Relaxed crystal structures

Ag5SiO4 (Pnnm), relaxed in r2SCANh:
{"group": "Pnnm", "cell": {"a": 9.009, "b": 9.996, "c": 6.278}, "sites": [["Ag", "4g", 0.2055, 0.0923, 0], ["Ag", "8h", 0.0659, 0.8786, 0.2221], ["Ag", "8h", 0.108, 0.3775, 0.2594], ["Si", "4g", 0.2382, 0.619, 0], ["O", "4g", 0.2659, 0.456, 0], ["O", "4g", 0.3969, 0.6998, 0], ["O", "8h", 0.1463, 0.6564, 0.2168]]}

Ag40ZrSi7O32 (Cm), relaxed in r2SCANh:
{"group": "Cm", "cell": {"a": 18.129, "b": 12.658, "c": 13.425, "beta": 132.23}, "sites": [["Ag", "2a", 0, 0, 0], ["Ag", "2a", 0.1052, 0, 0.8016], ["Ag", "2a", 0.4914, 0, 0.9826], ["Ag", "2a", 0.6066, 0, 0.8026], ["Ag", "4b", 0.021, 0.3614, 0.2728], ["Ag", "4b", 0.0221, 0.1409, 0.2729], ["Ag", "4b", 0.0771, 0.1413, 0.5189], ["Ag", "4b", 0.0818, 0.3613, 0.5201], ["Ag", "4b", 0.1432, 0.39, 0.0165], ["Ag", "4b", 0.1449, 0.1104, 0.0187], ["Ag", "4b", 0.1827, 0.3763, 0.2698], ["Ag", "4b", 0.1893, 0.1418, 0.2749], ["Ag", "4b", 0.1983, 0.2536, 0.4871], ["Ag", "4b", 0.2931, 0.1224, 0.7712], ["Ag", "4b", 0.2962, 0.3832, 0.7817], ["Ag", "4b", 0.3068, 0.1184, 0.0165], ["Ag", "4b", 0.3088, 0.3799, 0.024], ["Ag", "4b", 0.4015, 0.2503, 0.3029], ["Ag", "4b", 0.4173, 0.3714, 0.5241], ["Ag", "4b", 0.4257, 0.1342, 0.5216], ["Ag", "4b", 0.4557, 0.1117, 0.7699], ["Ag", "4b", 0.4567, 0.3901, 0.7778], ["Zr", "2a", 0.2336, 0, 0.5024], ["Si", "2a", 0.3618, 0, 0.2777], ["Si", "2a", 0.741, 0, 0.5175], ["Si", "2a", 0.8604, 0, 0.2802], ["Si", "4b", 0.1245, 0.2501, 0.7825], ["Si", "4b", 0.4774, 0.2476, 0.0122], ["O", "2a", 0.1222, 0, 0.3047], ["O", "2a", 0.1938, 0, 0.6087], ["O", "2a", 0.4, 0, 0.196], ["O", "2a", 0.4582, 0, 0.4415], ["O", "2a", 0.6444, 0, 0.3536], ["O", "2a", 0.7026, 0, 0.599], ["O", "2a", 0.8995, 0, 0.1995], ["O", "2a", 0.9558, 0, 0.4442], ["O", "4b", 0.0053, 0.2485, 0.7017], ["O", "4b", 0.0964, 0.253, 0.092], ["O", "4b", 0.1506, 0.3575, 0.7433], ["O", "4b", 0.1521, 0.1428, 0.7461], ["O", "4b", 0.1922, 0.2511, 0.9465], ["O", "4b", 0.2962, 0.3921, 0.2424], ["O", "4b", 0.2979, 0.1077, 0.2405], ["O", "4b", 0.3052, 0.3928, 0.5545], ["O", "4b", 0.3102, 0.1286, 0.5419], ["O", "4b", 0.4093, 0.2476, 0.848], ["O", "4b", 0.4489, 0.3549, 0.0478], ["O", "4b", 0.451, 0.14, 0.0506]]}

Ag40PbSi7O32 (Cm), relaxed in r2SCANh:
{"group": "Cm", "cell": {"a": 18.191, "b": 12.724, "c": 13.395, "beta": 132.5}, "sites": [["Ag", "2a", 0, 0, 0], ["Ag", "2a", 0.0976, 0, 0.7904], ["Ag", "2a", 0.4831, 0, 0.9683], ["Ag", "2a", 0.5979, 0, 0.7883], ["Ag", "4b", 0.0137, 0.3609, 0.2603], ["Ag", "4b", 0.0166, 0.1408, 0.2611], ["Ag", "4b", 0.068, 0.1423, 0.5071], ["Ag", "4b", 0.0763, 0.3621, 0.5102], ["Ag", "4b", 0.1355, 0.3902, 0.0039], ["Ag", "4b", 0.1397, 0.1099, 0.0101], ["Ag", "4b", 0.1754, 0.3832, 0.2565], ["Ag", "4b", 0.1904, 0.2552, 0.4788], ["Ag", "4b", 0.1927, 0.1589, 0.2752], ["Ag", "4b", 0.2848, 0.1291, 0.755], ["Ag", "4b", 0.292, 0.3851, 0.7771], ["Ag", "4b", 0.2997, 0.1175, 0.0027], ["Ag", "4b", 0.3026, 0.3785, 0.0159], ["Ag", "4b", 0.3944, 0.2502, 0.2891], ["Ag", "4b", 0.4078, 0.3714, 0.5116], ["Ag", "4b", 0.424, 0.134, 0.5135], ["Ag", "4b", 0.4472, 0.1115, 0.755], ["Ag", "4b", 0.4508, 0.391, 0.7693], ["Pb", "2a", 0.2207, 0, 0.4811], ["Si", "2a", 0.3567, 0, 0.2663], ["Si", "2a", 0.7346, 0, 0.509], ["Si", "2a", 0.8548, 0, 0.2704], ["Si", "4b", 0.1182, 0.2499, 0.7728], ["Si", "4b", 0.4712, 0.2469, 0], ["O", "2a", 0.1112, 0, 0.2722], ["O", "2a", 0.1893, 0, 0.603], ["O", "2a", 0.3943, 0, 0.1841], ["O", "2a", 0.4535, 0, 0.4315], ["O", "2a", 0.6364, 0, 0.3441], ["O", "2a", 0.6974, 0, 0.5918], ["O", "2a", 0.8932, 0, 0.189], ["O", "2a", 0.9506, 0, 0.4356], ["O", "4b", 0.0902, 0.2534, 0.0811], ["O", "4b", 0.1448, 0.3568, 0.7343], ["O", "4b", 0.1463, 0.1428, 0.7373], ["O", "4b", 0.1857, 0.2512, 0.9375], ["O", "4b", 0.2903, 0.3928, 0.2323], ["O", "4b", 0.2935, 0.1075, 0.2296], ["O", "4b", 0.2983, 0.3933, 0.5452], ["O", "4b", 0.3003, 0.1342, 0.5189], ["O", "4b", 0.4041, 0.2475, 0.8353], ["O", "4b", 0.4407, 0.3531, 0.0338], ["O", "4b", 0.4446, 0.1398, 0.0378], ["O", "4b", 0.4987, 0.2515, 0.69]]}

Ag40SnSi7O32 (Cm), relaxed in r2SCANh:
{"group": "Cm", "cell": {"a": 18.105, "b": 12.651, "c": 13.445, "beta": 132.09}, "sites": [["Ag", "2a", 0, 0, 0], ["Ag", "2a", 0.1086, 0, 0.807], ["Ag", "2a", 0.4943, 0, 0.9885], ["Ag", "2a", 0.6094, 0, 0.8076], ["Ag", "4b", 0.0232, 0.3616, 0.2771], ["Ag", "4b", 0.0246, 0.1407, 0.2784], ["Ag", "4b", 0.0789, 0.1417, 0.5233], ["Ag", "4b", 0.083, 0.3622, 0.5236], ["Ag", "4b", 0.1469, 0.1105, 0.0225], ["Ag", "4b", 0.1469, 0.3902, 0.0221], ["Ag", "4b", 0.1851, 0.3763, 0.2741], ["Ag", "4b", 0.1913, 0.1423, 0.2788], ["Ag", "4b", 0.199, 0.2543, 0.4906], ["Ag", "4b", 0.296, 0.125, 0.778], ["Ag", "4b", 0.2976, 0.3816, 0.7831], ["Ag", "4b", 0.3095, 0.1193, 0.022], ["Ag", "4b", 0.3119, 0.3795, 0.0278], ["Ag", "4b", 0.4038, 0.2499, 0.3078], ["Ag", "4b", 0.419, 0.371, 0.5271], ["Ag", "4b", 0.4273, 0.1329, 0.5266], ["Ag", "4b", 0.4594, 0.3899, 0.7812], ["Ag", "4b", 0.4598, 0.1119, 0.7777], ["Sn", "2a", 0.2395, 0, 0.5124], ["Si", "2a", 0.3633, 0, 0.281], ["Si", "2a", 0.7438, 0, 0.5218], ["Si", "2a", 0.8633, 0, 0.2845], ["Si", "4b", 0.1265, 0.2503, 0.7858], ["Si", "4b", 0.4808, 0.2484, 0.0179], ["O", "2a", 0.1308, 0, 0.3171], ["O", "2a", 0.199, 0, 0.6155], ["O", "2a", 0.4022, 0, 0.2001], ["O", "2a", 0.459, 0, 0.4444], ["O", "2a", 0.6474, 0, 0.3585], ["O", "2a", 0.7051, 0, 0.6029], ["O", "2a", 0.9022, 0, 0.2035], ["O", "2a", 0.9584, 0, 0.448], ["O", "4b", 0.0074, 0.2491, 0.7052], ["O", "4b", 0.0997, 0.2535, 0.0966], ["O", "4b", 0.1529, 0.3578, 0.7469], ["O", "4b", 0.1538, 0.1426, 0.7491], ["O", "4b", 0.1943, 0.2513, 0.9493], ["O", "4b", 0.2995, 0.1079, 0.2435], ["O", "4b", 0.2989, 0.3922, 0.2468], ["O", "4b", 0.3079, 0.3927, 0.5588], ["O", "4b", 0.3133, 0.1293, 0.5509], ["O", "4b", 0.4131, 0.2494, 0.8545], ["O", "4b", 0.4536, 0.1409, 0.0554], ["O", "4b", 0.4536, 0.3559, 0.0552]]}

Ag40TiSi7O32 (Cm), relaxed in r2SCANh:
{"group": "Cm", "cell": {"a": 18.084, "b": 12.602, "c": 13.446, "beta": 132.13}, "sites": [["Ag", "2a", 0, 0, 0], ["Ag", "2a", 0.1105, 0, 0.8106], ["Ag", "2a", 0.4978, 0, 0.9945], ["Ag", "2a", 0.6116, 0, 0.8121], ["Ag", "4b", 0.026, 0.1405, 0.2816], ["Ag", "4b", 0.0261, 0.3613, 0.2816], ["Ag", "4b", 0.0826, 0.1402, 0.5265], ["Ag", "4b", 0.0843, 0.3612, 0.5266], ["Ag", "4b", 0.1483, 0.1107, 0.0254], ["Ag", "4b", 0.1483, 0.3895, 0.0255], ["Ag", "4b", 0.188, 0.3722, 0.2795], ["Ag", "4b", 0.1901, 0.1329, 0.28], ["Ag", "4b", 0.2029, 0.2514, 0.4948], ["Ag", "4b", 0.2984, 0.1202, 0.7831], ["Ag", "4b", 0.2984, 0.3806, 0.7837], ["Ag", "4b", 0.312, 0.1199, 0.0271], ["Ag", "4b", 0.3126, 0.3797, 0.0293], ["Ag", "4b", 0.4061, 0.25, 0.3121], ["Ag", "4b", 0.4217, 0.3715, 0.5301], ["Ag", "4b", 0.4257, 0.1329, 0.5284], ["Ag", "4b", 0.4609, 0.1112, 0.781], ["Ag", "4b", 0.4608, 0.3895, 0.7833], ["Ti", "2a", 0.2416, 0, 0.5167], ["Si", "2a", 0.3649, 0, 0.2854], ["Si", "2a", 0.7451, 0, 0.5234], ["Si", "2a", 0.8645, 0, 0.2866], ["Si", "4b", 0.1277, 0.2501, 0.7878], ["Si", "4b", 0.4824, 0.249, 0.0214], ["O", "2a", 0.1354, 0, 0.3348], ["O", "2a", 0.2018, 0, 0.6111], ["O", "2a", 0.4038, 0, 0.2046], ["O", "2a", 0.4605, 0, 0.4489], ["O", "2a", 0.6492, 0, 0.36], ["O", "2a", 0.7065, 0, 0.6046], ["O", "2a", 0.9031, 0, 0.2054], ["O", "2a", 0.9603, 0, 0.4499], ["O", "4b", 0.0083, 0.2493, 0.7072], ["O", "4b", 0.1018, 0.2513, 0.1018], ["O", "4b", 0.1544, 0.3581, 0.7496], ["O", "4b", 0.1549, 0.1422, 0.7505], ["O", "4b", 0.1953, 0.2504, 0.9512], ["O", "4b", 0.3003, 0.3918, 0.2495], ["O", "4b", 0.3006, 0.1081, 0.2478], ["O", "4b", 0.3094, 0.3921, 0.5604], ["O", "4b", 0.3133, 0.1193, 0.5563], ["O", "4b", 0.4147, 0.2489, 0.8579], ["O", "4b", 0.4547, 0.3569, 0.0581], ["O", "4b", 0.4555, 0.141, 0.0591]]}

Ag40GeSi7O32 (Cm), relaxed in r2SCANh:
{"group": "Cm", "cell": {"a": 18.043, "b": 12.589, "c": 13.459, "beta": 131.99}, "sites": [["Ag", "2a", 0, 0, 0], ["Ag", "2a", 0.1132, 0, 0.8147], ["Ag", "2a", 0.4994, 0, 0.9983], ["Ag", "2a", 0.614, 0, 0.8158], ["Ag", "4b", 0.0281, 0.14, 0.2855], ["Ag", "4b", 0.0278, 0.3614, 0.2849], ["Ag", "4b", 0.0837, 0.1404, 0.529], ["Ag", "4b", 0.085, 0.3616, 0.5289], ["Ag", "4b", 0.1499, 0.1108, 0.0283], ["Ag", "4b", 0.1509, 0.3895, 0.0295], ["Ag", "4b", 0.1898, 0.3723, 0.2826], ["Ag", "4b", 0.1915, 0.1333, 0.2836], ["Ag", "4b", 0.2038, 0.2518, 0.4976], ["Ag", "4b", 0.2995, 0.3797, 0.7848], ["Ag", "4b", 0.2996, 0.1225, 0.7846], ["Ag", "4b", 0.3137, 0.1205, 0.03], ["Ag", "4b", 0.3148, 0.3792, 0.0319], ["Ag", "4b", 0.4076, 0.2497, 0.3155], ["Ag", "4b", 0.4228, 0.3709, 0.5318], ["Ag", "4b", 0.4258, 0.1301, 0.532], ["Ag", "4b", 0.463, 0.3893, 0.7859], ["Ag", "4b", 0.4641, 0.1112, 0.7867], ["Ge", "2a", 0.2464, 0, 0.5249], ["Si", "2a", 0.3658, 0, 0.2874], ["Si", "2a", 0.7472, 0, 0.5267], ["Si", "2a", 0.8665, 0, 0.2893], ["Si", "4b", 0.1288, 0.2502, 0.7895], ["Si", "4b", 0.485, 0.2497, 0.0258], ["O", "2a", 0.1455, 0, 0.3501], ["O", "2a", 0.2058, 0, 0.6128], ["O", "2a", 0.4051, 0, 0.2069], ["O", "2a", 0.4613, 0, 0.4504], ["O", "2a", 0.6515, 0, 0.3637], ["O", "2a", 0.7081, 0, 0.6074], ["O", "2a", 0.9053, 0, 0.2084], ["O", "2a", 0.9618, 0, 0.4523], ["O", "4b", 0.0093, 0.2499, 0.7089], ["O", "4b", 0.1044, 0.2513, 0.1055], ["O", "4b", 0.1559, 0.142, 0.7522], ["O", "4b", 0.1558, 0.3583, 0.7516], ["O", "4b", 0.1964, 0.2504, 0.9525], ["O", "4b", 0.3016, 0.1082, 0.25], ["O", "4b", 0.302, 0.3918, 0.2521], ["O", "4b", 0.3116, 0.392, 0.5639], ["O", "4b", 0.3143, 0.1166, 0.5634], ["O", "4b", 0.4174, 0.2502, 0.8628], ["O", "4b", 0.4576, 0.1416, 0.063], ["O", "4b", 0.4581, 0.3578, 0.0636]]}

Ag5SiO4 (Pnnm), relaxed in HSEsol:
{"group": "Pnnm", "cell": {"a": 8.949, "b": 9.914, "c": 6.223}, "sites": [["Ag", "4g", 0.2064, 0.0918, 0], ["Ag", "8h", 0.0657, 0.8779, 0.2226], ["Ag", "8h", 0.1086, 0.3759, 0.2572], ["Si", "4g", 0.2379, 0.6187, 0], ["O", "4g", 0.2663, 0.4545, 0], ["O", "4g", 0.397, 0.7007, 0], ["O", "8h", 0.1453, 0.6557, 0.2184]]}

Ag40SnSi7O32 (Cm), relaxed in HSEsol:
{"group": "Cm", "cell": {"a": 17.968, "b": 12.535, "c": 13.353, "beta": 132.08}, "sites": [["Ag", "2a", 0, 0, 0], ["Ag", "2a", 0.1114, 0, 0.81], ["Ag", "2a", 0.4954, 0, 0.9909], ["Ag", "2a", 0.6121, 0, 0.8109], ["Ag", "4b", 0.0246, 0.362, 0.2789], ["Ag", "4b", 0.0257, 0.1406, 0.2802], ["Ag", "4b", 0.0813, 0.1414, 0.5264], ["Ag", "4b", 0.0849, 0.3623, 0.5262], ["Ag", "4b", 0.1486, 0.1108, 0.0248], ["Ag", "4b", 0.149, 0.3899, 0.0254], ["Ag", "4b", 0.186, 0.3758, 0.2756], ["Ag", "4b", 0.1901, 0.1385, 0.2773], ["Ag", "4b", 0.201, 0.2542, 0.4919], ["Ag", "4b", 0.2975, 0.1265, 0.7793], ["Ag", "4b", 0.2984, 0.3804, 0.7828], ["Ag", "4b", 0.3118, 0.1208, 0.0261], ["Ag", "4b", 0.314, 0.3786, 0.0315], ["Ag", "4b", 0.4053, 0.2498, 0.3112], ["Ag", "4b", 0.4221, 0.3718, 0.5309], ["Ag", "4b", 0.4296, 0.1312, 0.5305], ["Ag", "4b", 0.4608, 0.3895, 0.7823], ["Ag", "4b", 0.4616, 0.1122, 0.7802], ["Sn", "2a", 0.242, 0, 0.5164], ["Si", "2a", 0.3646, 0, 0.2833], ["Si", "2a", 0.7455, 0, 0.5232], ["Si", "2a", 0.8648, 0, 0.2869], ["Si", "4b", 0.1284, 0.2505, 0.7881], ["Si", "4b", 0.4823, 0.2487, 0.0203], ["O", "2a", 0.1322, 0, 0.321], ["O", "2a", 0.2018, 0, 0.62], ["O", "2a", 0.4033, 0, 0.2015], ["O", "2a", 0.461, 0, 0.4477], ["O", "2a", 0.6485, 0, 0.359], ["O", "2a", 0.7069, 0, 0.6052], ["O", "2a", 0.9033, 0, 0.2048], ["O", "2a", 0.9608, 0, 0.4513], ["O", "4b", 0.0084, 0.2493, 0.7064], ["O", "4b", 0.1019, 0.2534, 0.0999], ["O", "4b", 0.1552, 0.3588, 0.7494], ["O", "4b", 0.1561, 0.142, 0.7517], ["O", "4b", 0.1963, 0.2514, 0.9524], ["O", "4b", 0.3004, 0.3913, 0.2497], ["O", "4b", 0.3005, 0.1087, 0.2461], ["O", "4b", 0.3099, 0.3919, 0.5601], ["O", "4b", 0.3156, 0.1297, 0.5542], ["O", "4b", 0.4144, 0.2498, 0.8559], ["O", "4b", 0.4546, 0.1403, 0.0573], ["O", "4b", 0.4548, 0.3571, 0.0574]]}

Ag40GeSi7O32 (Cm), relaxed in HSEsol:
{"group": "Cm", "cell": {"a": 17.931, "b": 12.487, "c": 13.353, "beta": 132.08}, "sites": [["Ag", "2a", 0, 0, 0], ["Ag", "2a", 0.1136, 0, 0.8146], ["Ag", "2a", 0.499, 0, 0.998], ["Ag", "2a", 0.6143, 0, 0.8155], ["Ag", "4b", 0.0274, 0.3618, 0.284], ["Ag", "4b", 0.0277, 0.14, 0.2845], ["Ag", "4b", 0.0841, 0.1401, 0.5295], ["Ag", "4b", 0.0855, 0.3618, 0.5294], ["Ag", "4b", 0.1505, 0.111, 0.0289], ["Ag", "4b", 0.1511, 0.3893, 0.0299], ["Ag", "4b", 0.1886, 0.3729, 0.2809], ["Ag", "4b", 0.1899, 0.1322, 0.2816], ["Ag", "4b", 0.2042, 0.2519, 0.4974], ["Ag", "4b", 0.2994, 0.1232, 0.783], ["Ag", "4b", 0.2994, 0.3791, 0.7834], ["Ag", "4b", 0.314, 0.1213, 0.0312], ["Ag", "4b", 0.3149, 0.3788, 0.033], ["Ag", "4b", 0.4073, 0.2497, 0.3153], ["Ag", "4b", 0.4237, 0.3715, 0.5326], ["Ag", "4b", 0.427, 0.1293, 0.5334], ["Ag", "4b", 0.4628, 0.3891, 0.7852], ["Ag", "4b", 0.4637, 0.1115, 0.7856], ["Ge", "2a", 0.2462, 0, 0.524], ["Si", "2a", 0.366, 0, 0.288], ["Si", "2a", 0.7472, 0, 0.5258], ["Si", "2a", 0.8667, 0, 0.2898], ["Si", "4b", 0.1294, 0.2502, 0.7899], ["Si", "4b", 0.4844, 0.2497, 0.0248], ["O", "2a", 0.1441, 0, 0.3484], ["O", "2a", 0.2066, 0, 0.6137], ["O", "2a", 0.4044, 0, 0.2058], ["O", "2a", 0.4627, 0, 0.4523], ["O", "2a", 0.6504, 0, 0.3616], ["O", "2a", 0.7087, 0, 0.6079], ["O", "2a", 0.9048, 0, 0.2071], ["O", "2a", 0.9633, 0, 0.4539], ["O", "4b", 0.0089, 0.2499, 0.7077], ["O", "4b", 0.1047, 0.2512, 0.1062], ["O", "4b", 0.1572, 0.1414, 0.7533], ["O", "4b", 0.157, 0.359, 0.7526], ["O", "4b", 0.1969, 0.2506, 0.9542], ["O", "4b", 0.3017, 0.109, 0.2514], ["O", "4b", 0.3021, 0.3911, 0.2531], ["O", "4b", 0.3117, 0.3912, 0.5626], ["O", "4b", 0.3141, 0.1171, 0.5617], ["O", "4b", 0.4169, 0.2501, 0.8607], ["O", "4b", 0.4565, 0.1409, 0.0617], ["O", "4b", 0.4567, 0.3585, 0.0618]]}
